Relaxed point defects in SO8La4Se2Cu2 (Ccce)

Each is one defect in a periodic cell, named by the atoms that it adds and removes. Nearby atoms may have rearranged, and its site needn't be the most stable one. Unless it was free, the lattice is the bulk crystal's, which may come from another functional.

La in place of one Cu atom (Cu15La33O64S8Se16, charge -5, atomic moments summing to 0.6 μB), relaxed in r2SCAN:
136
Lattice="0 11.6202 0 0 0 11.6203 16.1007 2.9051 5.8102" pbc="T T T"
O 0.893 0.796 0.845
O 0.894 6.631 0.831
O 3.561 4.395 1.525
O 3.621 7.223 1.543
O 3.625 10.086 1.486
O 3.56 1.384 1.586
O 0.91 9.508 2.04
O 0.899 3.75 2.055
S -0.001 2.929 2.881
S 0.008 8.716 2.896
La 4.84 2.846 3.004
La 2.456 5.77 2.978
Se 6.635 5.802 3.013
La 4.892 8.621 2.958
La 2.466 11.547 2.969
Se 6.27 11.39 3.136
Cu 7.701 3.518 3.5
O 0.887 2.109 3.721
O 0.909 7.907 3.741
Cu 8.075 7.341 4.322
O 3.661 4.316 4.427
O 3.616 10.052 4.404
Cu 8.029 10.189 4.383
O 3.599 1.358 4.499
Cu 7.686 1.39 4.538
O 3.687 7.172 4.456
O 0.895 4.933 5.023
O 0.903 10.78 5.01
La 11.203 2.975 5.707
Se 9.506 5.884 5.748
Se 9.522 11.686 5.695
S 0 0.008 5.811
S 0.004 5.801 5.817
La 13.63 5.869 5.773
La 11.141 8.749 5.775
La 13.649 11.651 5.759
La 2.481 2.882 5.884
La 4.965 5.75 5.888
La 2.504 8.662 5.865
Se 6.602 8.675 5.859
La 4.889 11.577 5.901
Se 6.446 2.893 6.103
O 0.903 0.839 6.633
O 0.919 6.631 6.625
O 15.183 7.9 6.626
O 15.199 13.672 6.627
O 12.437 4.399 7.146
Cu 8.05 4.471 7.209
O 12.415 7.286 7.231
Cu 8.07 10.238 7.159
O 12.429 10.17 7.151
O 12.477 13.085 7.192
O 3.667 4.361 7.284
Cu 8.056 7.194 7.345
O 3.715 7.251 7.335
O 3.694 10.127 7.299
Cu 8.041 13.006 7.269
O 3.626 1.423 7.363
O 0.915 3.762 7.9
O 15.198 5.014 7.858
O 0.915 9.519 7.85
O 15.195 10.782 7.902
Se 9.663 2.973 8.402
La 13.632 2.981 8.626
La 11.145 5.884 8.633
Se 9.504 8.788 8.633
La 11.24 11.692 8.622
S -0.001 2.933 8.711
La 2.486 5.776 8.742
S 0.007 8.711 8.689
La 13.621 8.742 8.654
Se 6.659 11.539 8.745
La 2.449 11.554 8.744
La 4.906 2.834 8.793
Se 6.604 5.749 8.77
La 4.97 8.637 8.78
O 0.881 2.105 9.549
O 15.189 6.676 9.497
O 0.909 7.891 9.523
O 15.222 12.482 9.504
Cu 8.426 13.121 9.868
O 12.452 4.5 10.023
Cu 8.066 7.323 10.041
O 12.524 10.237 10.024
O 3.586 4.304 10.142
O 12.42 7.37 10.126
O 12.551 13.2 10.066
O 3.545 1.306 10.205
O 3.66 7.17 10.225
O 3.663 10.045 10.151
O 15.203 3.729 10.781
O 0.895 4.975 10.801
O 15.217 9.517 10.777
O 0.918 10.764 10.811
Cu 7.707 11.056 10.975
Cu 8.208 3.529 11.053
Se 10.104 11.699 11.412
La 11.203 3.021 11.501
La 13.625 5.896 11.542
La 11.183 8.806 11.545
La 13.609 11.683 11.544
S 0 5.81 11.615
Se 9.618 6.087 11.557
Se 6.45 8.412 11.624
La 2.492 8.643 11.646
S 0.007 11.598 11.621
La 2.521 2.853 11.671
Se 5.876 2.857 11.666
La 4.906 5.727 11.687
La 4.845 11.521 11.668
O 15.195 7.911 12.473
O 15.203 13.721 12.46
O 12.544 4.459 12.94
La 8.037 1.47 13.046
O 12.499 10.168 13.01
Cu 8.319 4.713 13.1
O 12.458 7.329 13.053
Cu 7.687 10.007 13.093
O 12.547 13.081 13.057
Cu 8.04 7.298 13.176
O 15.213 5.027 13.67
O 15.205 10.79 13.679
La 13.613 2.982 14.454
Se 10.105 3.094 14.451
La 11.231 5.896 14.453
Se 9.499 8.847 14.477
La 13.638 8.761 14.489
La 11.303 11.68 14.464
O 15.182 6.671 15.328
O 15.218 12.463 15.312
O 12.528 4.504 15.9
O 12.439 10.237 15.905
O 12.418 7.369 15.972
O 12.519 13.124 15.971
O 15.212 3.705 16.598
O 15.204 9.549 16.596

La in place of one O atom (Cu16La33O63S8Se16, charge +1, atomic moments summing to 1.3 μB), loosely relaxed in r2SCAN:
136
Lattice="0 11.6202 0 0 0 11.6203 16.1007 2.9051 5.8102" pbc="T T T"
S 0.058 0.166 0.157
O 0.915 6.578 0.772
O 0.957 1.029 0.984
O 3.698 10.167 1.431
O 3.717 7.29 1.452
O 0.854 9.31 1.891
O 0.623 3.926 2.272
La 2.755 2.638 2.625
Se 6.707 5.953 2.79
La 2.493 5.895 2.881
La 5.023 8.658 2.87
Se 6.585 11.606 2.889
La 2.349 11.189 2.981
La 5.739 3.075 3.064
O 0.926 7.878 3.729
O 0.638 2.223 3.899
O 3.9 4.216 4.209
O 3.744 10 4.335
O 3.514 1.237 4.379
O 3.75 7.17 4.36
Cu 8.111 7.31 4.409
Cu 8.043 10.182 4.36
Cu 8.098 12.882 4.425
Cu 8.029 4.472 4.485
O 0.892 4.977 4.992
O 0.864 10.589 5.112
La 11.166 2.907 5.822
La 5.008 5.76 5.753
Se 9.513 5.832 5.83
La 13.583 5.818 5.815
La 2.515 8.629 5.835
Se 6.619 8.722 5.811
La 11.178 8.732 5.807
La 4.911 11.59 5.772
Se 9.559 11.576 5.839
La 13.632 11.639 5.819
Se 6.694 2.799 5.947
La 2.49 2.885 5.886
O 15.199 7.828 6.416
O 0.905 0.781 6.593
O 0.905 6.637 6.643
O 15.275 13.873 6.82
O 12.352 4.332 7.243
O 3.75 4.363 7.161
O 3.775 7.256 7.249
O 3.718 10.16 7.214
O 12.396 10.168 7.233
O 3.711 1.455 7.279
Cu 8.119 4.401 7.315
Cu 8.054 7.324 7.314
O 12.377 7.253 7.293
Cu 8.059 10.162 7.299
Cu 8.116 12.921 7.34
O 12.414 13.056 7.286
O 0.916 3.713 7.872
O 0.961 9.536 7.891
O 15.164 10.598 7.937
O 15.01 5.1 7.995
La 5.029 2.869 8.643
La 2.52 5.842 8.621
Se 9.513 2.877 8.73
La 13.591 2.915 8.734
Se 6.632 5.817 8.717
La 11.152 5.813 8.726
S 0.045 8.741 8.742
La 4.958 8.711 8.7
Se 9.533 8.743 8.72
La 13.551 8.724 8.738
S 16.076 11.5 8.659
La 2.493 11.566 8.678
Se 6.571 11.589 8.739
La 11.188 11.635 8.726
S 15.837 5.943 8.865
O 0.847 1.892 9.327
O 15.21 12.422 9.41
O 0.962 7.893 9.538
O 14.922 6.732 9.692
O 3.765 4.343 9.987
O 3.703 10.137 10.128
Cu 8.06 13.028 10.147
O 3.707 1.435 10.156
Cu 8.057 4.333 10.155
O 12.367 4.382 10.169
O 3.728 7.22 10.153
Cu 8.066 7.326 10.154
O 12.301 7.306 10.215
Cu 8.055 10.165 10.152
O 12.399 10.208 10.162
O 12.413 13.091 10.22
O 0.881 5.117 10.564
O 15.175 3.537 10.766
O 15.192 9.555 10.809
O 0.968 10.959 10.96
La 2.365 2.991 11.175
Se 6.588 2.885 11.595
La 11.162 2.89 11.638
La 4.92 5.78 11.585
Se 9.535 5.848 11.576
La 2.499 8.685 11.556
La 11.162 8.737 11.648
S 16.088 8.715 11.629
Se 6.572 8.76 11.587
La 4.93 11.603 11.602
Se 9.54 11.595 11.6
La 13.635 11.625 11.643
La 13.525 5.82 11.654
S 16.079 14.424 11.667
O 15.184 7.904 12.47
O 15.172 13.686 12.574
O 3.515 4.394 12.846
Cu 8.102 4.41 12.87
Cu 8.11 7.378 12.925
Cu 8.043 12.929 12.928
O 12.343 4.321 13.092
O 12.374 7.246 13.129
Cu 8.066 10.16 13.053
O 12.432 10.157 13.065
O 12.402 13.059 13.121
O 15.143 5.02 13.527
O 15.201 10.843 13.751
S 16.068 5.748 14.414
Se 9.324 2.891 14.523
La 13.612 2.915 14.548
La 11.14 5.815 14.546
Se 9.511 8.742 14.528
La 13.627 8.726 14.535
La 11.195 11.625 14.536
O 15.208 6.511 15.333
O 15.307 12.507 15.412
O 12.376 4.378 15.959
O 12.395 7.297 15.995
O 12.421 10.212 15.965
O 12.418 13.108 16.013
O 15.178 9.658 16.59
O 15.245 3.883 16.758
S 16.091 8.749 17.315

La in place of one O atom (Cu16La33O63S8Se16, charge +3), loosely relaxed in r2SCAN:
136
Lattice="0 11.6202 0 0 0 11.6203 16.1007 2.9051 5.8102" pbc="T T T"
O 0.919 6.561 0.87
O 3.757 4.517 1.438
O 3.706 7.361 1.477
O 3.69 10.332 1.455
O 3.272 1.676 1.679
O 0.875 9.722 2.078
O 1.032 3.869 2.201
S 0.156 2.896 2.897
La 4.858 2.946 2.949
Se 6.566 5.824 2.917
S -0.001 8.807 2.867
La 4.924 8.767 2.93
Se 6.554 11.645 2.903
La 2.487 5.882 2.981
La 2.438 11.658 3.335
O 0.949 7.986 3.661
O 1.031 2.202 3.872
Cu 8.049 1.501 4.354
O 3.699 4.365 4.368
Cu 8.038 4.379 4.378
Cu 8.048 7.214 4.375
O 3.729 7.281 4.402
Cu 8.04 10.107 4.367
O 3.731 10.176 4.427
O 3.758 1.437 4.523
O 0.85 4.911 4.905
O 0.89 10.663 5.114
Se 6.565 2.93 5.821
La 11.171 2.904 5.806
S 15.832 2.871 5.778
S 0.014 5.774 5.77
La 4.968 5.833 5.834
Se 9.506 5.812 5.818
La 13.602 5.789 5.767
La 2.471 8.671 5.838
Se 6.569 8.709 5.822
La 11.189 8.685 5.8
Se 9.42 11.613 5.808
La 13.542 11.603 5.79
La 2.479 2.98 5.881
La 5.053 11.639 5.888
O 14.908 13.592 6.549
O 0.916 0.863 6.561
O 1 6.561 6.556
O 15.253 7.784 6.567
Cu 8.07 1.553 7.226
O 12.46 4.331 7.242
Cu 8.051 4.393 7.234
Cu 8.059 7.232 7.235
Cu 8.128 10.029 7.219
O 3.726 4.403 7.28
O 12.436 7.237 7.274
O 3.711 7.314 7.315
O 12.391 10.119 7.25
O 3.702 10.212 7.261
O 12.299 13.027 7.3
O 3.707 1.481 7.359
O 15.716 4.83 7.738
O 15.242 10.878 7.818
O 0.874 9.515 7.857
O 0.952 3.656 7.98
La 2.42 11.606 8.512
La 13.592 2.855 8.7
Se 9.514 2.958 8.69
La 2.466 5.839 8.67
Se 6.563 5.826 8.717
La 11.246 5.8 8.707
La 4.896 8.74 8.738
Se 9.555 8.666 8.691
La 13.64 8.709 8.7
Se 6.651 11.618 8.692
La 11.152 11.595 8.714
S 0.005 2.861 8.804
La 4.928 2.932 8.763
O 15.118 6.464 9.369
O 0.873 7.856 9.506
O 15.17 12.469 9.539
O 0.886 2.068 9.712
Cu 8.129 7.199 10.049
Cu 8.048 9.989 10.01
Cu 8.066 1.623 10.056
Cu 8.044 4.374 10.114
O 12.425 4.362 10.148
O 12.402 10.175 10.14
O 3.73 4.422 10.17
O 3.697 7.261 10.209
O 12.448 7.275 10.184
O 3.596 10.219 10.215
O 12.367 13.072 10.183
O 3.707 1.448 10.338
O 15.253 3.656 10.685
O 0.894 5.114 10.67
O 0.66 10.699 10.71
O 15.229 9.54 10.774
La 5.681 11.542 11.536
Se 6.559 2.912 11.64
La 11.167 2.906 11.6
Se 9.453 5.807 11.617
La 13.647 5.788 11.609
La 5.045 5.885 11.637
La 2.417 8.514 11.601
Se 6.634 8.694 11.617
La 11.212 8.686 11.606
Se 9.257 11.608 11.603
La 13.6 11.601 11.612
S 16.077 14.508 11.628
La 2.441 3.331 11.655
La 2.551 11.766 11.77
O 15.234 7.87 12.444
O 15.144 13.788 12.503
O 12.396 4.337 13.018
O 12.379 10.132 13.031
Cu 8.046 4.368 13.111
Cu 8.072 7.231 13.135
O 12.425 7.226 13.074
O 12.334 13.019 13.052
Cu 8.038 1.569 13.188
Cu 8.064 10.068 13.243
O 15.241 10.695 13.59
O 15.242 4.912 13.781
Se 9.491 2.933 14.541
La 13.541 2.876 14.51
La 11.169 5.809 14.5
La 13.611 8.708 14.502
La 11.153 11.595 14.51
S 16.057 11.563 14.463
Se 9.505 8.679 14.558
O 15.075 12.335 15.239
O 15.183 6.628 15.378
O 12.313 4.388 15.936
O 12.36 10.153 15.927
O 12.404 7.272 15.98
O 12.315 13.073 15.981
O 14.917 3.64 16.49
O 15.151 9.601 16.697
S 16.08 8.725 17.419

La in place of one O atom (Cu16La33O63S8Se16, charge +5), relaxed in r2SCAN:
136
Lattice="0 11.6202 0 0 0 11.6203 16.1007 2.9051 5.8102" pbc="T T T"
S 0.423 0.389 0.392
O 0.974 6.518 0.685
O 1.559 1.14 1.115
O 3.703 7.278 1.438
O 3.568 10.286 1.463
O 0.735 9.122 1.673
O 0.858 3.901 2.273
La 3.006 2.546 2.536
La 2.425 5.927 2.85
Se 6.714 5.922 2.891
La 4.954 8.669 2.869
Se 6.493 11.658 2.864
La 6.113 3.081 3.093
La 2.043 10.971 3.094
O 0.994 7.963 3.681
O 0.87 2.236 3.879
O 3.744 4.061 4.052
O 3.374 1.142 4.283
O 3.724 7.123 4.349
O 3.611 9.963 4.32
Cu 8.052 10.145 4.407
Cu 8.144 7.345 4.471
Cu 8.054 12.785 4.469
Cu 8.127 4.6 4.609
O 0.994 5.064 5.066
O 0.767 10.391 5.2
La 4.824 11.534 5.747
La 11.202 2.911 5.839
La 4.969 5.774 5.769
La 13.597 5.831 5.836
Se 6.562 8.721 5.788
La 11.188 8.731 5.819
La 13.589 11.604 5.795
La 2.426 2.85 5.917
Se 6.722 2.883 5.923
S 0.006 5.847 5.851
Se 9.58 5.904 5.896
La 2.463 8.58 5.881
Se 9.537 11.574 5.853
O 15.328 7.715 6.368
O 0.959 0.699 6.526
O 0.843 6.717 6.724
O 3.721 4.352 7.115
O 3.798 7.239 7.235
O 3.706 10.13 7.202
O 12.377 10.175 7.247
O 15.748 14.231 7.226
O 3.702 1.442 7.271
O 12.391 4.34 7.258
Cu 8.141 4.468 7.344
Cu 8.033 7.301 7.301
O 12.384 7.253 7.298
Cu 8.05 10.135 7.26
Cu 8.104 12.93 7.34
O 12.468 13.077 7.266
O 0.921 9.569 7.916
O 0.979 3.659 7.952
O 15.185 5.131 8.025
O 15.191 10.369 8.003
La 2.467 5.883 8.573
S 16.05 11.401 8.573
La 4.954 2.869 8.661
Se 9.458 2.881 8.749
La 13.611 2.934 8.747
Se 6.562 5.783 8.719
La 11.144 5.808 8.717
La 5.007 8.677 8.672
Se 9.458 8.757 8.735
La 2.469 11.534 8.663
Se 6.52 11.613 8.713
La 11.212 11.646 8.729
La 13.519 8.699 8.769
S 0.011 8.807 8.806
S 16.018 5.961 8.878
O 0.723 1.665 9.135
O 15.199 12.384 9.245
O 0.922 7.92 9.569
O 15.125 6.764 9.713
O 3.613 4.319 9.956
Cu 8.045 4.366 10.135
O 3.71 7.203 10.125
Cu 8.039 7.284 10.112
O 3.728 10.113 10.107
Cu 8.04 13.01 10.122
O 12.361 4.38 10.163
O 12.281 7.297 10.208
Cu 7.968 10.176 10.165
O 12.376 10.206 10.18
O 12.419 13.096 10.215
O 3.569 1.466 10.28
O 0.78 5.21 10.367
O 15.299 3.487 10.644
O 15.228 9.572 10.81
La 2.037 3.101 10.957
O 1.108 11.095 11.104
La 4.819 5.744 11.534
La 2.472 8.667 11.527
La 4.903 11.489 11.492
La 11.152 2.9 11.61
La 13.493 5.846 11.618
Se 9.495 5.86 11.563
Se 6.519 8.725 11.606
Se 9.494 11.604 11.593
La 13.615 11.627 11.648
Se 6.485 2.86 11.662
La 11.135 8.754 11.652
S 16.067 14.375 11.656
O 15.222 7.902 12.476
O 15.09 13.772 12.574
O 3.351 4.295 12.752
Cu 8.041 4.477 12.796
Cu 8.076 7.352 12.939
Cu 8.031 12.914 12.908
Cu 8.035 10.151 13.015
O 12.307 4.334 13.087
O 12.357 7.268 13.119
O 12.408 10.163 13.068
O 12.341 13.069 13.113
O 15.155 5.083 13.304
O 15.105 10.949 13.855
S 16.038 5.656 14.315
La 13.561 2.898 14.501
La 13.62 8.733 14.527
Se 9.442 8.764 14.515
La 11.167 11.606 14.53
Se 9.184 2.948 14.571
La 11.18 5.836 14.556
O 15.205 6.343 15.306
O 15.371 12.617 15.521
O 12.425 4.361 15.976
O 12.415 7.303 15.994
O 12.39 10.207 15.963
O 12.391 13.097 15.993
O 15.096 9.662 16.678
O 15.714 4.287 17.137
S 16.081 8.744 17.266

La in place of one O atom (Cu16La33O63S8Se16, charge -1), loosely relaxed in r2SCAN:
136
Lattice="0 11.6202 0 0 0 11.6203 16.1007 2.9051 5.8102" pbc="T T T"
S 0.043 0.158 0.143
O 0.898 6.57 0.774
O 0.959 1.017 0.944
O 3.678 7.32 1.417
O 3.661 10.181 1.429
O 0.819 9.294 1.851
O 0.69 3.87 2.234
Se 6.68 6.097 2.498
La 2.931 2.647 2.625
La 4.979 8.673 2.84
La 2.529 5.845 2.858
Se 6.577 11.639 2.887
La 2.299 11.199 3.017
La 6.033 3.291 3.291
O 0.916 7.864 3.7
O 0.712 2.146 3.829
O 4.046 4.228 4.219
O 3.76 7.175 4.346
Cu 7.986 7.313 4.282
O 3.751 9.973 4.345
Cu 8.032 10.186 4.283
O 3.443 1.15 4.441
Cu 8.153 12.865 4.453
Cu 7.85 4.827 4.81
O 0.901 4.971 4.993
O 0.822 10.556 5.16
La 2.529 2.864 5.834
La 11.149 2.915 5.835
La 5.047 5.768 5.762
La 13.582 5.81 5.813
La 2.514 8.613 5.811
Se 6.653 8.732 5.808
La 11.199 8.734 5.818
Se 9.593 11.529 5.843
La 4.879 11.558 5.773
La 13.618 11.645 5.824
Se 9.621 5.93 5.916
Se 6.667 2.482 6.085
O 15.219 7.798 6.403
O 0.884 0.792 6.591
O 0.896 6.632 6.644
O 15.26 13.878 6.821
O 3.762 4.347 7.166
O 12.368 4.326 7.246
O 3.693 10.134 7.231
O 12.416 10.16 7.242
O 3.673 1.421 7.308
Cu 7.985 4.244 7.293
O 3.774 7.265 7.252
O 12.422 7.255 7.308
Cu 8.06 7.352 7.332
Cu 8.067 10.147 7.332
O 12.408 13.055 7.292
Cu 8.224 12.795 7.485
O 0.9 3.68 7.85
O 0.918 9.536 7.888
O 15.139 10.589 7.934
O 15.044 5.069 7.961
La 2.53 5.816 8.602
S 16.068 11.491 8.639
La 4.991 2.845 8.659
Se 9.547 2.878 8.745
La 13.59 2.911 8.73
Se 6.674 5.808 8.709
La 11.166 5.819 8.723
S 0.013 8.737 8.737
La 4.946 8.718 8.706
La 13.583 8.714 8.742
Se 9.577 8.758 8.744
La 2.47 11.566 8.69
La 11.205 11.625 8.734
S 15.907 5.888 8.825
Se 6.556 11.556 8.795
O 0.807 1.854 9.31
O 15.21 12.42 9.394
O 0.919 7.892 9.54
O 14.995 6.672 9.671
O 3.779 4.356 9.962
O 3.703 7.241 10.125
Cu 8.069 7.334 10.14
O 3.681 10.144 10.136
O 3.668 1.437 10.164
Cu 8.031 4.281 10.187
O 12.378 4.379 10.17
O 12.345 7.307 10.217
Cu 8.089 10.203 10.155
O 12.427 10.206 10.168
Cu 8.046 13.037 10.189
O 12.424 13.091 10.229
O 0.85 5.166 10.517
O 15.174 3.536 10.753
O 15.196 9.544 10.801
O 0.922 10.932 10.935
La 2.316 3.03 11.181
Se 9.577 5.845 11.54
Se 6.565 8.822 11.535
Se 6.575 2.891 11.638
La 11.158 2.887 11.647
La 4.889 5.791 11.551
La 13.531 5.812 11.649
La 2.475 8.696 11.559
La 11.175 8.741 11.642
S 16.093 8.705 11.624
La 4.87 11.644 11.633
Se 9.57 11.602 11.611
La 13.639 11.632 11.647
S 16.059 14.429 11.682
O 15.18 7.896 12.459
O 15.128 13.726 12.594
O 3.437 4.466 12.752
Cu 8.203 7.513 12.784
Cu 8.152 4.446 12.872
Cu 8.06 12.95 12.944
Cu 8.049 10.188 13.044
O 12.329 4.325 13.095
O 12.381 7.247 13.128
O 12.435 10.16 13.062
O 12.399 13.056 13.129
O 15.108 5.017 13.52
O 15.175 10.831 13.74
S 16.055 5.729 14.402
Se 9.308 2.898 14.532
Se 9.544 8.746 14.517
La 13.625 8.727 14.536
La 11.178 11.63 14.539
La 13.595 2.924 14.556
La 11.132 5.831 14.556
O 15.207 6.498 15.33
O 15.255 12.495 15.398
O 12.357 4.383 15.961
O 12.418 7.307 15.996
O 12.424 10.222 15.957
O 12.397 13.118 16.019
O 15.133 9.666 16.626
O 15.214 3.868 16.75
S 16.079 8.756 17.31

La in place of one O atom (Cu16La33O63S8Se16, charge +2, atomic moments summing to 0.7 μB), relaxed in r2SCAN:
136
Lattice="0 11.6202 0 0 0 11.6203 16.1007 2.9051 5.8102" pbc="T T T"
O 0.915 6.569 0.87
O 3.809 4.53 1.46
O 3.727 7.368 1.492
O 3.697 10.349 1.458
O 3.452 1.631 1.616
O 0.835 9.746 2.029
O 1.083 3.873 2.194
S 0.212 2.881 2.867
La 4.909 2.956 2.947
Se 6.596 5.846 2.929
La 4.942 8.793 2.924
Se 6.576 11.659 2.901
La 2.516 5.888 2.973
La 2.518 11.668 3.278
O 0.961 8.022 3.63
O 1.082 2.196 3.851
Cu 8.052 10.137 4.333
Cu 8.054 1.506 4.364
O 3.726 4.385 4.38
Cu 8.044 4.382 4.373
O 3.742 7.296 4.41
Cu 8.049 7.274 4.397
O 3.776 10.178 4.441
O 3.812 1.465 4.521
O 0.854 4.873 4.878
O 0.908 10.694 5.083
Se 6.6 2.94 5.84
La 11.152 2.892 5.8
S 0.044 5.749 5.754
Se 9.501 5.813 5.822
La 13.578 5.791 5.756
La 4.976 5.855 5.844
La 2.492 8.701 5.843
Se 6.595 8.737 5.839
La 11.168 8.677 5.796
S 16.09 8.711 5.808
Se 9.429 11.609 5.806
La 13.519 11.572 5.784
S 15.704 14.448 5.767
La 2.518 2.974 5.878
La 5.059 11.652 5.905
O 1.055 6.523 6.52
O 0.916 0.877 6.558
O 15.26 7.776 6.586
O 14.773 13.585 6.57
Cu 8.068 1.514 7.248
O 12.443 4.326 7.241
Cu 8.058 7.244 7.242
O 12.375 10.099 7.243
O 3.74 4.418 7.287
Cu 8.049 4.398 7.285
O 12.412 7.228 7.271
O 3.725 7.332 7.327
Cu 8.104 10.097 7.262
O 3.722 10.217 7.276
O 12.252 13.009 7.3
O 3.737 1.496 7.359
O 15.829 4.807 7.682
O 0.854 9.509 7.847
O 15.224 10.88 7.82
O 0.97 3.612 8.032
La 2.442 11.639 8.554
La 13.563 2.837 8.711
Se 9.498 2.925 8.714
La 2.488 5.848 8.696
La 11.218 5.795 8.705
Se 6.587 5.851 8.736
Se 9.521 8.684 8.72
La 13.643 8.695 8.682
La 11.144 11.577 8.718
S 16.092 11.73 8.656
La 4.946 2.936 8.78
La 4.901 8.766 8.761
Se 6.635 11.631 8.752
O 15.139 6.413 9.314
O 0.849 7.852 9.5
O 15.168 12.483 9.53
O 0.838 2.007 9.753
Cu 8.053 4.356 10.13
O 12.403 4.36 10.144
Cu 8.074 7.254 10.142
Cu 8.064 10.069 10.113
O 12.424 10.159 10.135
Cu 8.081 1.554 10.153
O 3.773 4.447 10.168
O 3.71 7.285 10.211
O 12.458 7.262 10.177
O 3.567 10.246 10.236
O 12.365 13.063 10.182
O 3.709 1.467 10.335
O 15.263 3.682 10.668
O 0.904 5.091 10.69
O 0.472 10.628 10.696
O 15.259 9.521 10.762
La 11.157 2.89 11.594
S 16.092 2.906 11.606
Se 9.459 5.814 11.613
La 13.646 5.769 11.605
La 5.047 5.914 11.645
La 2.432 8.569 11.633
Se 6.606 8.75 11.636
La 11.216 8.684 11.6
La 5.427 11.61 11.598
Se 9.395 11.606 11.614
La 13.611 11.595 11.602
Se 6.58 2.916 11.65
La 2.518 3.293 11.662
La 2.322 11.77 11.754
O 15.269 7.852 12.44
O 15.149 13.796 12.467
O 12.379 4.332 13.007
O 12.401 10.121 13.029
O 12.337 13.008 13.044
Cu 8.065 1.518 13.132
Cu 8.052 4.381 13.115
Cu 8.063 7.248 13.121
O 12.432 7.222 13.068
Cu 8.07 10.142 13.162
O 15.283 10.633 13.528
O 15.228 4.901 13.793
S 16.042 11.531 14.426
Se 9.488 2.919 14.528
La 13.524 2.871 14.482
La 11.155 5.805 14.492
Se 9.496 8.699 14.525
La 13.616 8.694 14.506
La 11.142 11.587 14.494
S 16.098 5.734 14.643
O 14.99 12.261 15.154
O 15.177 6.608 15.399
O 12.271 4.388 15.924
O 12.34 10.139 15.918
O 12.386 7.267 15.976
O 12.3 13.063 15.975
O 14.787 3.621 16.501
O 15.147 9.571 16.696

La in place of one O atom (Cu16La33O63S8Se16, charge +4, atomic moments summing to 0.5 μB), relaxed in r2SCAN:
136
Lattice="0 11.6202 0 0 0 11.6203 16.1007 2.9051 5.8102" pbc="T T T"
S 0.38 0.387 0.405
O 0.967 6.529 0.679
O 1.48 1.187 1.116
O 3.713 7.285 1.441
O 3.59 10.24 1.467
O 0.759 9.141 1.731
O 0.789 3.951 2.311
La 2.931 2.622 2.601
Se 6.667 5.87 2.861
La 2.422 5.959 2.861
La 4.982 8.669 2.87
Se 6.598 11.574 2.892
La 6.033 2.945 2.954
La 2.131 11.024 3.068
O 0.979 7.958 3.727
O 0.805 2.259 3.91
O 3.704 4.144 4.127
O 3.395 1.182 4.319
O 3.727 7.155 4.345
O 3.645 9.985 4.324
Cu 8.12 7.306 4.425
Cu 8.061 10.149 4.415
Cu 8.092 12.833 4.514
Cu 8.057 4.574 4.564
O 0.965 5.06 5.072
O 0.788 10.436 5.158
La 4.952 5.754 5.739
La 11.201 2.903 5.832
La 13.592 5.83 5.832
Se 6.575 8.705 5.785
La 11.177 8.721 5.816
La 4.851 11.552 5.754
La 13.592 11.591 5.79
La 2.424 2.862 5.941
Se 6.674 2.86 5.867
Se 9.551 5.861 5.863
La 2.48 8.6 5.877
Se 9.564 11.573 5.867
O 15.311 7.73 6.362
O 0.948 0.704 6.54
O 0.852 6.719 6.724
O 3.724 4.352 7.137
O 3.795 7.248 7.236
O 3.718 10.141 7.207
Cu 8.057 10.14 7.247
O 12.385 10.166 7.238
O 15.725 14.22 7.249
O 3.709 1.444 7.271
O 12.386 4.336 7.252
Cu 8.123 4.411 7.316
O 12.374 7.249 7.294
Cu 8.033 7.295 7.289
Cu 8.075 12.95 7.329
O 12.482 13.07 7.261
O 0.938 9.563 7.904
O 0.968 3.678 7.955
O 15.146 5.155 8.034
O 15.208 10.375 8.012
La 4.984 2.871 8.649
La 2.487 5.886 8.583
S 16.052 11.408 8.607
Se 9.482 2.879 8.718
La 13.605 2.934 8.749
Se 6.575 5.788 8.691
La 11.135 5.804 8.711
La 5.004 8.696 8.684
Se 9.47 8.741 8.718
La 2.483 11.542 8.671
Se 6.535 11.6 8.711
La 11.211 11.641 8.716
La 13.52 8.697 8.762
S 0.027 8.805 8.796
S 15.967 5.986 8.902
O 0.739 1.703 9.173
O 15.175 12.37 9.278
O 0.939 7.918 9.559
O 15.063 6.773 9.74
O 3.662 4.332 9.968
Cu 8.05 4.392 10.127
O 3.723 7.215 10.13
Cu 8.041 7.278 10.111
O 3.725 10.137 10.125
Cu 8.051 12.992 10.106
O 3.592 1.476 10.224
O 12.353 4.379 10.163
O 12.279 7.294 10.205
Cu 7.995 10.16 10.169
O 12.378 10.201 10.17
O 12.411 13.093 10.211
O 0.806 5.18 10.387
O 15.267 3.503 10.672
O 15.21 9.579 10.833
La 2.13 3.091 10.989
O 1.104 11.098 11.138
La 4.85 5.764 11.546
La 2.486 8.68 11.535
Se 6.587 2.893 11.568
La 11.147 2.894 11.611
La 13.49 5.836 11.625
Se 9.524 5.87 11.559
Se 6.529 8.715 11.596
La 11.131 8.741 11.648
La 4.89 11.565 11.561
Se 9.532 11.573 11.57
La 13.608 11.624 11.642
S 16.097 8.758 11.676
S 16.069 14.38 11.65
O 15.213 7.916 12.501
O 15.109 13.738 12.564
O 3.373 4.337 12.78
Cu 8.068 4.516 12.83
Cu 7.978 12.837 12.821
Cu 8.068 7.334 12.956
Cu 8.05 10.111 12.991
O 12.311 4.32 13.087
O 12.36 7.258 13.118
O 12.405 10.157 13.066
O 12.345 13.062 13.112
O 15.16 5.076 13.331
O 15.115 10.95 13.851
S 16.039 5.674 14.337
Se 9.171 2.906 14.528
La 13.565 2.891 14.502
Se 9.466 8.727 14.52
La 13.613 8.725 14.528
La 11.16 11.604 14.529
La 11.171 5.826 14.554
O 15.187 6.366 15.308
O 15.393 12.619 15.512
O 12.422 4.354 15.97
O 12.403 7.297 15.994
O 12.385 10.202 15.96
O 12.399 13.086 15.988
O 15.115 9.653 16.64
O 15.623 4.222 17.119
S 16.089 8.738 17.258
